Relaxed point defects in ZnMgGa4Te8 (P-4)

Each is one defect in a periodic cell, named by the atoms that it adds and removes. Nearby atoms may have rearranged, and its site needn't be the most stable one. Unless it was free, the lattice is the bulk crystal's, which may come from another functional.

One interstitial Ga atom (Ga17Mg4Te32Zn4, charge +2, atomic moments summing to 0.6 μB), relaxed in r2SCAN:
57
Lattice="-12.218 0 0 0 -12.218 0 -6.109 -6.109 11.8907" pbc="T T T"
Zn -0.01 -6.082 0
Ga -3.091 -3.016 0
Te -10.754 -10.617 1.442
Te -7.574 -1.562 1.359
Te -4.471 -10.702 1.582
Te -7.747 -7.502 1.575
Te -1.64 -7.531 1.551
Te -10.614 -4.63 1.589
Te -4.494 -4.611 1.567
Te -1.675 -1.429 1.568
Ga -6.016 -9.003 2.861
Ga -12.355 -3.122 2.861
Ga -9.122 -12.207 3.005
Ga -12.301 -9.061 3.02
Ga -6.069 -3.079 3.012
Te -4.603 -13.55 4.312
Te -13.785 -10.787 4.322
Te -10.724 -7.426 4.317
Te -4.529 -7.407 4.32
Te -13.838 -4.718 4.318
Te -7.657 -4.693 4.32
Te -10.882 -13.754 4.466
Te -7.497 -10.542 4.496
Mg -9.122 -15.307 6.028
Mg -3.071 -15.223 5.957
Ga -6.08 -12.247 6.037
Ga -12.306 -12.101 6.04
Mg -3.084 -9.118 5.975
Mg -9.271 -9.011 6.048
Ga -12.274 -6.057 5.969
Ga -6.1 -6.071 5.959
Te -13.613 -13.735 7.605
Te -7.527 -13.723 7.633
Te -4.729 -10.656 7.612
Te -10.846 -10.632 7.629
Te -13.622 -7.62 7.611
Te -7.475 -7.612 7.6
Te -10.859 -4.542 7.6
Te -4.744 -4.513 7.596
Ga -15.294 -6.063 8.928
Ga -9.164 -6.076 8.928
Ga -15.288 -12.208 8.961
Ga -9.183 -12.172 9.002
Te -13.712 -16.66 10.308
Te -7.618 -16.668 10.324
Te -13.742 -10.57 10.331
Te -16.882 -7.674 10.308
Te -10.739 -7.673 10.317
Te -16.866 -13.803 10.352
Te -10.767 -13.783 10.356
Te -7.601 -10.56 10.359
Zn -12.112 -18.169 11.789
Ga -15.395 -9.194 11.829
Zn -6.231 -6.163 11.811
Ga -15.211 -15.179 11.857
Ga -9.172 -15.225 11.887
Zn -12.236 -12.153 11.89

Te in place of one Mg atom (Ga16Mg3Te33Zn4, charge +2), relaxed in r2SCAN:
56
Lattice="-12.218 0 0 0 -12.218 0 -6.109 -6.109 11.8907" pbc="T T T"
Ga -3.033 -9.166 0.004
Ga -3.058 -3.046 0.012
Zn -12.215 -0.012 0.003
Te -10.567 -10.763 1.537
Te -7.742 -7.56 1.529
Te -1.594 -7.565 1.546
Te -10.609 -4.639 1.546
Te -4.463 -10.759 1.554
Te -4.476 -4.648 1.561
Te -7.706 -1.468 1.56
Te -1.618 -1.467 1.559
Ga -6.074 -9.116 2.822
Ga -12.234 -9.224 2.851
Ga -6.09 -3.064 2.92
Ga -12.213 -3.041 2.914
Te -7.564 -10.968 4.107
Te -10.703 -7.428 4.234
Te -10.694 -13.593 4.302
Te -4.569 -13.619 4.304
Te -13.758 -10.803 4.297
Te -4.594 -7.515 4.29
Te -13.724 -4.742 4.276
Te -7.653 -4.698 4.294
Mg -9.168 -15.256 5.932
Ga -12.291 -12.273 5.911
Te -9.125 -9.209 5.944
Mg -3.063 -9.153 5.938
Ga -6.066 -6.04 5.883
Mg -15.256 -3.082 5.93
Ga -6.078 -12.268 5.977
Ga -12.253 -6.061 6.011
Te -13.615 -13.792 7.596
Te -7.539 -13.738 7.595
Te -4.724 -10.676 7.57
Te -13.606 -7.657 7.589
Te -10.817 -4.55 7.592
Te -4.709 -4.567 7.584
Te -11.041 -10.745 7.731
Te -7.382 -7.518 7.697
Ga -15.282 -12.232 8.934
Ga -9.172 -12.231 9.015
Ga -15.258 -6.097 8.955
Ga -9.223 -6.065 9.029
Te -13.688 -16.701 10.324
Te -7.568 -16.716 10.335
Te -16.859 -13.822 10.317
Te -13.675 -10.618 10.302
Te -7.601 -10.581 10.326
Te -16.831 -7.708 10.336
Te -10.763 -7.73 10.345
Te -10.745 -13.853 10.357
Zn -12.218 -18.308 11.881
Ga -15.276 -15.26 11.858
Zn -12.205 -12.212 11.885
Zn -6.107 -12.2 11.855
Ga -15.247 -9.161 11.884

Te in place of one Zn atom (Ga16Mg4Te33Zn3, charge +1, atomic moments summing to 0.6 μB), relaxed in r2SCAN:
56
Lattice="-12.218 0 0 0 -12.218 0 -6.109 -6.109 11.8907" pbc="T T T"
Zn -6.072 -6.137 0.007
Te -11.822 -0.36 0.343
Te -4.495 -10.742 1.538
Te -1.64 -7.568 1.511
Te -10.655 -4.606 1.539
Te -7.749 -1.477 1.522
Te -7.687 -7.533 1.569
Te -4.526 -4.669 1.579
Te -1.908 -1.606 1.737
Te -10.345 -10.471 1.8
Ga -6.097 -9.16 2.928
Ga -6.138 -3.056 2.921
Ga -12.276 -9.068 2.977
Ga -12.304 -3.117 2.987
Te -10.756 -13.617 4.264
Te -4.574 -13.616 4.278
Te -13.769 -10.803 4.282
Te -7.592 -10.822 4.34
Te -10.684 -7.475 4.32
Te -4.595 -7.493 4.318
Te -13.787 -4.797 4.347
Te -7.665 -4.688 4.315
Mg -9.192 -15.232 5.925
Ga -12.244 -12.21 5.923
Mg -9.155 -9.162 5.933
Mg -3.052 -9.143 5.939
Ga -6.138 -6.102 5.937
Mg -3.07 -3.067 5.925
Ga -6.076 -12.227 5.968
Ga -12.196 -6.1 5.969
Te -10.836 -10.679 7.541
Te -13.618 -13.765 7.55
Te -7.516 -13.756 7.588
Te -4.686 -10.686 7.592
Te -13.562 -7.667 7.58
Te -7.518 -7.63 7.587
Te -4.741 -4.564 7.576
Te -10.847 -4.524 7.579
Ga -15.223 -6.075 8.845
Ga -15.246 -12.234 8.948
Ga -9.187 -12.207 8.924
Ga -9.186 -6.07 8.923
Te -16.701 -7.951 10.075
Te -13.726 -16.718 10.333
Te -7.629 -16.621 10.252
Te -16.855 -13.81 10.327
Te -10.759 -13.812 10.301
Te -13.629 -10.667 10.32
Te -7.626 -10.589 10.326
Te -10.758 -7.685 10.315
Zn -12.227 -18.32 11.885
Ga -9.205 -15.259 11.853
Ga -15.212 -15.154 11.856
Zn -6.127 -12.2 11.866
Ga -15.198 -9.254 11.864
Ga -9.278 -9.222 11.855

Te in place of one Ga atom (Ga15Mg4Te33Zn4, charge +3), relaxed in r2SCAN:
56
Lattice="-12.218 0 0 0 -12.218 0 -6.109 -6.109 11.8907" pbc="T T T"
Ga -3.034 -9.16 0.027
Zn -0.021 -6.08 0.001
Te -9.173 -9.226 0.057
Zn -0.065 -0.098 0.078
Te -4.446 -4.65 1.546
Te -10.608 -4.606 1.527
Te -7.691 -1.472 1.512
Te -1.764 -1.498 1.515
Te -4.526 -10.701 1.569
Te -1.483 -7.686 1.562
Te -7.709 -7.394 1.714
Te -10.668 -11.302 2.087
Ga -12.347 -3.082 2.777
Ga -6.065 -3.049 2.869
Ga -6.066 -9.152 3.036
Ga -12.275 -9.312 3.091
Te -10.889 -13.448 4.143
Te -7.607 -4.765 4.208
Te -4.595 -13.603 4.288
Te -10.72 -7.569 4.311
Te -4.523 -7.451 4.313
Te -13.739 -4.7 4.304
Te -13.962 -10.815 4.392
Te -7.622 -10.79 4.373
Mg -9.12 -3.029 5.816
Mg -3.049 -15.238 5.907
Ga -12.217 -6.121 5.919
Ga -6.084 -6.104 5.94
Ga -6.088 -12.231 5.953
Ga -12.346 -12.08 5.984
Mg -9.146 -9.124 5.997
Mg -3.129 -9.089 6.06
Te -10.795 -4.553 7.524
Te -4.728 -4.514 7.55
Te -13.556 -13.775 7.568
Te -7.515 -13.78 7.559
Te -10.838 -10.656 7.583
Te -4.757 -10.694 7.64
Te -13.574 -7.627 7.616
Te -7.458 -7.614 7.594
Ga -15.176 -12.161 8.865
Ga -9.198 -12.234 8.928
Ga -15.302 -6.086 8.865
Ga -9.097 -6.068 8.961
Te -13.531 -16.688 10.157
Te -16.876 -13.775 10.19
Te -13.674 -10.596 10.333
Te -7.601 -10.625 10.29
Te -10.736 -7.693 10.257
Te -16.821 -7.646 10.345
Te -7.535 -16.707 10.41
Te -10.723 -13.837 10.366
Ga -9.216 -9.197 11.807
Zn -12.151 -12.163 11.867
Ga -15.264 -9.14 11.852
Zn -12.145 -6.131 11.882

Te in place of one Ga atom (Ga15Mg4Te33Zn4, charge +1), relaxed in r2SCAN:
56
Lattice="-12.218 0 0 0 -12.218 0 -6.109 -6.109 11.8907" pbc="T T T"
Te -10.455 -10.914 1.413
Te -7.716 -7.593 1.535
Te -1.674 -7.502 1.524
Te -10.59 -4.621 1.538
Te -1.614 -1.5 1.505
Te -4.498 -10.753 1.559
Te -4.482 -4.656 1.556
Te -7.71 -1.482 1.566
Ga -6.114 -9.167 2.934
Ga -12.223 -3.055 2.911
Ga -6.093 -3.071 2.974
Te -12.164 -9.23 3.052
Te -10.742 -13.594 4.305
Te -4.574 -13.597 4.337
Te -7.648 -10.799 4.326
Te -4.606 -7.503 4.322
Te -13.737 -4.701 4.316
Te -7.663 -4.711 4.33
Te -14.116 -11.135 4.376
Te -10.395 -7.141 4.394
Mg -9.191 -15.241 5.941
Mg -15.268 -15.276 5.964
Ga -12.33 -12.295 5.968
Ga -6.119 -12.195 5.966
Mg -3.105 -9.174 5.972
Mg -9.141 -9.109 5.969
Ga -6.135 -6.121 5.967
Ga -12.168 -6.011 5.982
Te -10.881 -10.678 7.497
Te -13.554 -7.663 7.52
Te -7.498 -13.762 7.574
Te -4.744 -10.683 7.633
Te -4.717 -4.586 7.576
Te -13.623 -13.821 7.679
Te -7.481 -7.64 7.65
Te -10.819 -4.499 7.657
Ga -9.193 -12.208 8.877
Ga -15.242 -6.134 8.886
Ga -15.289 -12.229 8.973
Ga -9.165 -6.092 8.971
Te -13.673 -16.749 10.304
Te -7.569 -16.689 10.333
Te -16.874 -13.854 10.338
Te -10.724 -13.794 10.347
Te -13.697 -10.607 10.321
Te -7.631 -10.625 10.313
Te -16.806 -7.741 10.293
Te -10.748 -7.719 10.322
Ga -15.215 -15.259 11.825
Zn -18.287 -12.168 11.843
Zn -6.137 -6.18 11.798
Ga -9.196 -15.3 11.871
Zn -12.222 -12.196 11.882
Ga -15.249 -9.157 11.881
Ga -9.191 -9.178 11.867
Zn -12.213 -6.131 11.888

Mg in place of one Te atom (Ga16Mg5Te31Zn4, charge +2), relaxed in r2SCAN:
56
Lattice="-12.218 0 0 0 -12.218 0 -6.109 -6.109 11.8907" pbc="T T T"
Ga -3.149 -3.064 -0.001
Ga -2.995 -9.13 0.084
Zn -0.045 -6.163 0.073
Te -7.791 -1.391 1.5
Te -4.489 -10.735 1.591
Te -1.305 -7.88 1.648
Te -7.75 -7.501 1.593
Te -10.615 -4.642 1.571
Te -4.614 -4.557 1.591
Te -1.706 -1.464 1.562
Mg -9.694 -11.624 2.713
Ga -11.68 -9.606 2.776
Ga -6.059 -9.087 2.888
Ga -12.29 -3.094 2.867
Ga -6.203 -2.992 3.021
Te -4.64 -13.55 4.315
Te -13.661 -10.802 4.27
Te -10.693 -7.509 4.28
Te -4.575 -7.439 4.28
Te -13.819 -4.695 4.261
Te -7.714 -4.691 4.325
Te -10.792 -13.662 4.371
Te -7.634 -10.631 4.412
Mg -3.029 -9.168 5.848
Mg -3.064 -15.23 5.926
Ga -12.264 -6.133 5.855
Ga -6.141 -6.094 5.929
Mg -9.175 -15.279 6.016
Ga -12.317 -12.162 5.999
Ga -6.148 -12.239 5.994
Mg -9.274 -9.027 6.052
Te -4.755 -10.621 7.532
Te -13.643 -7.639 7.54
Te -10.951 -4.555 7.545
Te -4.767 -4.518 7.544
Te -13.631 -13.756 7.624
Te -7.537 -13.736 7.631
Te -10.855 -10.683 7.617
Te -7.507 -7.605 7.622
Ga -15.332 -6.09 8.828
Ga -15.31 -12.162 8.886
Ga -9.25 -6.067 8.879
Ga -9.205 -12.198 9.006
Te -13.727 -16.778 10.333
Te -7.656 -16.695 10.287
Te -16.883 -13.802 10.295
Te -13.747 -10.572 10.316
Te -16.837 -7.736 10.27
Te -10.778 -7.698 10.306
Te -10.723 -13.818 10.429
Te -7.624 -10.63 10.417
Zn -6.532 -6.489 11.487
Ga -14.973 -14.942 11.595
Zn -12.148 -18.292 11.889
Zn -12.233 -12.143 11.869
Ga -15.344 -9.183 11.879

Mg in place of one Te atom (Ga16Mg5Te31Zn4, charge +4), loosely relaxed in r2SCAN:
56
Lattice="-12.218 0 0 0 -12.218 0 -6.109 -6.109 11.8907" pbc="T T T"
Te -7.546 -1.628 1.319
Te -1.665 -7.51 1.429
Te -1.713 -1.475 1.538
Te -4.463 -10.737 1.574
Te -7.737 -7.48 1.554
Te -10.593 -4.653 1.559
Te -4.47 -4.673 1.559
Ga -6.021 -9.043 2.82
Ga -12.336 -3.14 2.799
Ga -6.059 -3.146 2.982
Mg -8.914 -12.464 3.156
Ga -12.697 -8.717 3.343
Te -4.623 -13.571 4.261
Te -13.817 -10.82 4.273
Te -10.743 -7.384 4.307
Te -4.561 -7.43 4.278
Te -13.836 -4.698 4.277
Te -7.684 -4.718 4.294
Te -10.891 -13.741 4.432
Te -7.551 -10.555 4.462
Mg -3.098 -15.226 5.914
Ga -6.126 -6.089 5.924
Ga -6.085 -12.266 5.993
Ga -12.298 -12.084 6.036
Mg -3.139 -9.121 5.962
Mg -9.318 -9.022 6.04
Ga -12.297 -5.984 5.977
Mg -9.144 -3.111 6.008
Te -4.777 -4.514 7.55
Te -13.639 -13.732 7.56
Te -7.526 -13.743 7.589
Te -4.782 -10.651 7.582
Te -10.864 -10.633 7.634
Te -13.626 -7.618 7.559
Te -7.513 -7.608 7.569
Te -10.888 -4.507 7.615
Ga -15.334 -6.072 8.83
Ga -15.301 -12.18 8.873
Ga -9.189 -6.069 8.884
Ga -9.177 -12.2 8.956
Te -16.838 -7.74 10.237
Te -13.696 -16.781 10.299
Te -7.598 -16.671 10.279
Te -16.877 -13.824 10.271
Te -10.772 -13.808 10.309
Te -13.728 -10.598 10.271
Te -7.608 -10.569 10.308
Te -10.742 -7.704 10.258
Ga -14.863 -14.867 11.48
Zn -6.548 -6.526 11.451
Zn -12.055 -18.248 11.802
Ga -9.213 -15.281 11.841
Zn -6.076 -12.151 11.827
Zn -12.19 -12.138 11.837
Ga -15.37 -9.247 11.789
Ga -9.244 -9.188 11.847

Mg in place of one Te atom (Ga16Mg5Te31Zn4, charge -2), relaxed in r2SCAN:
56
Lattice="-12.218 0 0 0 -12.218 0 -6.109 -6.109 11.8907" pbc="T T T"
Ga -2.94 -9.141 0.01
Zn -0.026 -6.201 0.026
Ga -3.119 -3.048 0
Zn -11.852 -12.257 0.259
Ga -9.264 -9.495 0.376
Te -7.784 -1.396 1.403
Te -4.536 -10.675 1.503
Te -7.693 -7.493 1.507
Te -10.65 -4.549 1.503
Te -1.722 -1.465 1.507
Te -1.435 -7.771 1.645
Te -4.565 -4.605 1.553
Mg -10.089 -11.517 2.044
Ga -11.866 -9.581 2.845
Ga -12.324 -3.008 2.847
Ga -6.118 -9.036 2.857
Ga -6.189 -2.997 2.893
Te -4.634 -13.556 4.222
Te -10.802 -13.532 4.278
Te -7.699 -10.693 4.255
Te -4.572 -7.485 4.341
Te -10.714 -7.414 4.294
Te -13.751 -4.666 4.315
Te -7.7 -4.642 4.286
Te -13.904 -10.807 4.376
Mg -9.212 -15.201 5.918
Mg -3.086 -15.208 5.886
Ga -6.159 -12.205 5.903
Mg -9.237 -9.035 5.912
Ga -6.133 -6.056 5.905
Ga -12.152 -6.04 5.927
Ga -12.386 -12.153 5.962
Mg -3.1 -9.152 6.024
Te -10.822 -10.678 7.529
Te -13.582 -7.589 7.522
Te -4.711 -4.541 7.526
Te -13.656 -13.768 7.612
Te -7.525 -13.751 7.56
Te -4.796 -10.703 7.614
Te -7.512 -7.598 7.555
Te -10.812 -4.498 7.614
Ga -9.172 -12.197 8.934
Ga -15.236 -6.085 8.915
Ga -15.367 -12.289 9.016
Ga -9.113 -6.027 8.976
Te -16.86 -7.779 10.119
Te -13.724 -16.645 10.248
Te -13.722 -10.632 10.288
Te -10.731 -7.677 10.292
Te -7.499 -16.799 10.444
Te -10.68 -13.812 10.358
Te -7.623 -10.627 10.388
Te -16.802 -13.907 10.491
Zn -12.22 -18.206 11.737
Ga -15.341 -9.142 11.746
Zn -12.216 -12.211 11.862

Mg in place of one Te atom (Ga16Mg5Te31Zn4, charge +1, atomic moments summing to 0.6 μB), relaxed in r2SCAN:
56
Lattice="-12.218 0 0 0 -12.218 0 -6.109 -6.109 11.8907" pbc="T T T"
Zn -12.232 -6.206 0.035
Ga -3.022 -9.144 0.07
Ga -9.25 -9.432 0.281
Te -7.739 -7.565 1.536
Te -1.695 -1.454 1.53
Te -7.766 -1.385 1.45
Te -4.512 -10.732 1.571
Te -1.401 -7.813 1.644
Te -10.619 -4.625 1.56
Te -4.607 -4.565 1.557
Mg -9.656 -11.378 2.433
Ga -11.862 -9.501 2.871
Ga -6.06 -9.03 2.875
Ga -12.25 -3.037 2.856
Ga -6.196 -2.99 2.973
Te -4.643 -13.559 4.299
Te -10.748 -13.52 4.257
Te -13.764 -10.827 4.319
Te -10.704 -7.482 4.295
Te -4.536 -7.447 4.314
Te -7.696 -4.682 4.305
Te -13.788 -4.642 4.256
Te -7.629 -10.621 4.377
Mg -9.193 -15.215 5.921
Mg -3.074 -15.221 5.932
Mg -3.067 -9.173 5.944
Ga -12.26 -6.085 5.873
Ga -6.11 -6.071 5.92
Ga -12.316 -12.171 5.991
Ga -6.15 -12.234 5.978
Mg -9.259 -9.036 6.03
Te -13.615 -7.615 7.539
Te -10.902 -4.518 7.531
Te -13.61 -13.785 7.623
Te -7.538 -13.754 7.594
Te -10.849 -10.682 7.604
Te -4.726 -10.72 7.604
Te -7.495 -7.592 7.595
Te -4.737 -4.526 7.561
Ga -9.214 -6.051 8.873
Ga -15.231 -6.032 8.882
Ga -15.321 -12.305 9.019
Ga -9.183 -12.206 8.978
Te -13.715 -16.662 10.323
Te -7.624 -16.673 10.282
Te -13.742 -10.602 10.307
Te -16.792 -7.706 10.26
Te -10.753 -7.689 10.276
Te -10.711 -13.813 10.4
Te -7.604 -10.645 10.405
Te -16.817 -13.938 10.479
Zn -6.5 -6.481 11.465
Zn -12.173 -18.238 11.783
Zn -12.266 -12.205 11.873
Ga -15.323 -9.19 11.868
Ga -9.246 -9.176 11.859

Mg in place of one Te atom (Ga16Mg5Te31Zn4, charge -1, atomic moments summing to 0.5 μB), relaxed in r2SCAN:
56
Lattice="-12.218 0 0 0 -12.218 0 -6.109 -6.109 11.8907" pbc="T T T"
Zn -12.229 -6.234 0.03
Zn -12.08 -12.211 0.114
Ga -2.978 -9.122 0.052
Ga -9.23 -9.57 0.246
Te -7.787 -1.383 1.403
Te -4.527 -10.706 1.527
Te -7.737 -7.573 1.472
Te -10.63 -4.597 1.526
Te -4.585 -4.557 1.548
Te -1.668 -1.457 1.519
Te -1.432 -7.774 1.664
Mg -10.08 -11.453 2.069
Ga -11.915 -9.592 2.885
Ga -6.117 -9.05 2.853
Ga -12.281 -3.034 2.861
Ga -6.208 -2.979 2.918
Te -4.662 -13.554 4.269
Te -10.782 -13.516 4.25
Te -7.702 -10.681 4.273
Te -10.742 -7.461 4.305
Te -4.574 -7.476 4.306
Te -13.752 -4.651 4.319
Te -7.703 -4.68 4.261
Te -13.902 -10.827 4.378
Mg -9.179 -15.199 5.882
Mg -3.085 -15.203 5.909
Ga -6.182 -12.179 5.923
Mg -9.24 -9.036 5.948
Ga -12.173 -6.052 5.935
Ga -6.123 -6.065 5.897
Ga -12.366 -12.155 5.966
Mg -3.102 -9.142 5.994
Te -13.595 -7.609 7.538
Te -4.72 -4.543 7.53
Te -13.627 -13.774 7.616
Te -7.522 -13.742 7.56
Te -10.828 -10.68 7.553
Te -4.769 -10.7 7.613
Te -7.488 -7.604 7.564
Te -10.775 -4.497 7.58
Ga -9.177 -12.203 8.95
Ga -15.224 -6.062 8.901
Ga -15.349 -12.298 9.005
Ga -9.098 -6.033 8.955
Te -13.658 -16.643 10.199
Te -13.735 -10.612 10.287
Te -16.848 -7.675 10.251
Te -10.707 -7.672 10.282
Te -7.516 -16.714 10.411
Te -10.696 -13.804 10.38
Te -7.599 -10.649 10.395
Te -16.79 -13.931 10.466
Zn -12.201 -18.213 11.738
Ga -15.336 -9.165 11.794
Zn -12.247 -12.207 11.875
Ga -9.2 -9.152 11.869

Zn in place of one Te atom (Ga16Mg4Te31Zn5, charge +2), relaxed in r2SCAN:
56
Lattice="-12.218 0 0 0 -12.218 0 -6.109 -6.109 11.8907" pbc="T T T"
Zn -12.152 -6.149 0.037
Ga -9.234 -3.066 0.017
Zn -0.068 -12.125 0.101
Ga -3.133 -3.022 0.115
Te -4.53 -10.777 1.48
Te -7.766 -7.571 1.483
Te -1.625 -7.619 1.473
Te -7.805 -1.357 1.465
Te -10.569 -10.734 1.568
Te -10.632 -4.617 1.602
Te -4.546 -4.627 1.617
Te -1.634 -1.468 1.622
Ga -6.163 -9.181 2.791
Ga -6.173 -2.927 2.81
Ga -12.21 -9.153 2.899
Ga -12.25 -3.044 3.005
Te -4.476 -7.637 4.159
Te -7.648 -4.683 4.174
Te -4.66 -13.539 4.285
Te -13.738 -10.818 4.269
Te -10.708 -7.465 4.291
Te -10.674 -13.669 4.398
Te -7.685 -10.696 4.352
Te -13.741 -4.694 4.422
Ga -5.669 -5.776 5.395
Mg -3.077 -15.154 5.932
Ga -12.218 -12.176 5.927
Ga -6.206 -12.185 5.928
Mg -15.239 -9.196 5.952
Mg -9.271 -9.129 5.952
Ga -12.177 -6.121 6.007
Mg -9.147 -3.153 6.015
Te -4.812 -4.583 7.495
Te -7.521 -13.735 7.595
Te -13.708 -13.606 7.586
Te -10.866 -10.625 7.616
Te -4.87 -10.548 7.562
Te -13.62 -7.678 7.602
Te -10.445 -4.984 7.631
Ga -15.298 -6.105 8.841
Ga -9.235 -12.235 8.903
Zn -6.929 -8.501 8.93
Ga -15.382 -12.111 8.992
Ga -8.754 -6.679 8.954
Te -13.74 -16.702 10.203
Te -7.592 -16.824 10.282
Te -16.898 -13.825 10.295
Te -10.786 -13.824 10.297
Te -13.76 -10.55 10.343
Te -7.691 -10.644 10.433
Te -10.735 -7.799 10.361
Te -16.923 -7.606 10.367
Ga -15.291 -15.284 11.82
Ga -9.186 -15.328 11.79
Zn -12.235 -6.086 11.758
Zn -12.23 -12.194 11.866

Zn in place of one Te atom (Ga16Mg4Te31Zn5, charge -2), relaxed in r2SCAN:
56
Lattice="-12.218 0 0 0 -12.218 0 -6.109 -6.109 11.8907" pbc="T T T"
Ga -2.985 -9.159 0.027
Zn -0.015 -6.198 0.027
Zn -6.087 -6.131 0.006
Zn -12.055 -0.135 0.092
Ga -9.168 -9.405 0.301
Zn -10.865 -10.765 1.336
Te -10.625 -4.613 1.547
Te -7.75 -1.451 1.509
Te -1.681 -1.518 1.501
Te -4.49 -10.729 1.557
Te -7.649 -7.552 1.571
Te -1.579 -7.643 1.628
Te -4.525 -4.646 1.584
Ga -12.068 -9.4 2.914
Ga -6.068 -9.107 2.937
Ga -12.257 -3.022 2.889
Ga -6.154 -3.039 2.907
Te -10.766 -13.506 4.243
Te -4.603 -13.613 4.285
Te -7.632 -10.754 4.319
Te -13.734 -4.677 4.325
Te -7.669 -4.676 4.322
Te -13.882 -10.792 4.423
Te -10.739 -7.483 4.354
Te -4.556 -7.488 4.39
Mg -3.068 -15.26 5.942
Mg -9.229 -15.189 5.882
Ga -6.126 -12.228 5.94
Mg -9.195 -9.107 5.942
Ga -12.33 -12.202 5.95
Ga -12.184 -6.063 5.96
Ga -6.124 -6.072 5.962
Mg -15.309 -9.149 6.076
Te -13.629 -13.782 7.622
Te -7.511 -13.79 7.567
Te -10.813 -10.715 7.554
Te -4.767 -10.732 7.637
Te -13.586 -7.597 7.592
Te -7.523 -7.613 7.594
Te -4.705 -4.561 7.599
Te -10.825 -4.501 7.585
Ga -9.162 -12.245 8.943
Ga -15.317 -12.277 9.019
Ga -15.239 -6.094 8.995
Ga -9.172 -6.045 8.962
Te -16.827 -7.824 10.21
Te -13.664 -16.688 10.316
Te -13.686 -10.641 10.333
Te -10.738 -7.711 10.325
Te -7.569 -16.789 10.396
Te -10.709 -13.843 10.356
Te -7.608 -10.648 10.361
Te -16.769 -13.88 10.469
Zn -12.213 -18.292 11.843
Ga -15.281 -9.176 11.844
Ga -9.21 -9.209 11.888

Zn in place of one Te atom (Ga16Mg4Te31Zn5, charge -4), loosely relaxed in r2SCAN:
56
Lattice="-12.218 0 0 0 -12.218 0 -6.109 -6.109 11.8907" pbc="T T T"
Ga -2.999 -9.17 0.001
Zn -5.934 -6.02 0.011
Ga -3.005 -3.088 0.056
Ga -9.288 -9.255 0.191
Zn -11.716 -12.28 0.405
Te -7.697 -7.367 1.364
Te -4.6 -10.689 1.518
Te -10.615 -4.655 1.533
Te -7.725 -1.524 1.49
Te -1.583 -7.612 1.571
Te -1.565 -1.504 1.558
Zn -10.389 -10.766 1.684
Te -4.392 -4.646 1.676
Ga -6.424 -9.148 2.725
Ga -11.97 -9.312 2.806
Ga -12.249 -3.103 2.948
Ga -6.086 -3.026 2.947
Te -8.363 -10.732 3.577
Te -4.793 -13.492 4.348
Te -13.778 -10.808 4.337
Te -4.767 -7.722 4.305
Te -7.665 -4.7 4.306
Te -10.71 -13.695 4.356
Te -10.78 -7.374 4.403
Te -13.784 -4.657 4.436
Mg -9.184 -9.176 5.741
Mg -3.183 -15.101 5.906
Ga -12.28 -12.228 5.919
Ga -6.523 -11.724 5.859
Ga -6.142 -6.148 5.903
Mg -9.117 -15.268 6.037
Mg -3.09 -9.234 5.986
Ga -12.196 -6.017 6.063
Te -10.741 -10.732 7.491
Te -7.523 -7.713 7.523
Te -4.718 -4.621 7.521
Te -13.592 -13.788 7.593
Te -7.453 -13.782 7.613
Te -13.636 -7.634 7.558
Te -4.585 -10.734 7.68
Te -10.744 -4.552 7.725
Ga -9.121 -12.3 8.909
Ga -15.153 -12.158 9.023
Ga -15.281 -6.14 8.973
Ga -9.065 -6.132 9.028
Te -13.722 -16.729 10.284
Te -16.728 -13.78 10.338
Te -7.6 -10.635 10.325
Te -16.866 -7.78 10.3
Te -10.709 -13.818 10.352
Te -13.517 -10.535 10.352
Te -10.689 -7.757 10.365
Te -7.487 -16.858 10.523
Ga -15.256 -9.208 11.82
Zn -12.248 -6.103 11.809
Zn -6.107 -12.297 11.851

Zn in place of one Te atom (Ga16Mg4Te31Zn5, charge +1, atomic moments summing to 0.5 μB), loosely relaxed in r2SCAN:
56
Lattice="-12.218 0 0 0 -12.218 0 -6.109 -6.109 11.8907" pbc="T T T"
Zn -12.193 -6.111 0.002
Zn -0.063 -12.123 0.065
Ga -3.139 -3.02 0.074
Te -4.527 -10.766 1.503
Te -7.767 -7.57 1.49
Te -7.828 -1.415 1.477
Te -10.57 -10.742 1.568
Te -1.586 -7.572 1.566
Te -10.628 -4.627 1.564
Te -4.536 -4.644 1.596
Te -1.634 -1.469 1.594
Ga -6.19 -9.211 2.811
Ga -6.18 -2.988 2.824
Ga -12.149 -9.138 2.961
Ga -12.246 -3.054 2.967
Te -4.521 -7.641 4.181
Te -7.674 -4.71 4.219
Te -4.665 -13.588 4.278
Te -13.718 -10.814 4.275
Te -7.716 -10.739 4.325
Te -10.68 -13.668 4.363
Te -10.611 -7.542 4.423
Te -13.711 -4.717 4.402
Ga -5.763 -5.867 5.508
Mg -3.071 -15.205 5.917
Ga -12.191 -12.179 5.929
Ga -6.201 -12.197 5.901
Mg -15.234 -9.204 5.949
Ga -12.142 -6.121 6.011
Mg -9.172 -3.128 6.018
Mg -8.912 -9.035 6.189
Te -4.809 -10.625 7.54
Te -4.818 -4.586 7.522
Te -13.641 -13.685 7.567
Te -7.524 -13.731 7.588
Te -10.805 -10.617 7.563
Te -13.632 -7.659 7.593
Te -10.537 -4.871 7.662
Zn -7.142 -8.471 8.444
Ga -15.332 -12.178 8.943
Ga -9.223 -12.208 8.916
Ga -15.323 -6.124 8.875
Ga -8.834 -6.537 9.022
Te -13.76 -16.713 10.236
Te -16.895 -13.818 10.296
Te -10.755 -13.807 10.333
Te -13.759 -10.568 10.313
Te -17.011 -7.644 10.275
Te -7.601 -16.72 10.35
Te -7.673 -10.572 10.359
Te -10.798 -7.775 10.387
Ga -15.306 -15.275 11.835
Ga -15.38 -9.166 11.836
Zn -12.263 -6.087 11.811
Ga -9.162 -15.262 11.88
Zn -12.24 -12.189 11.859
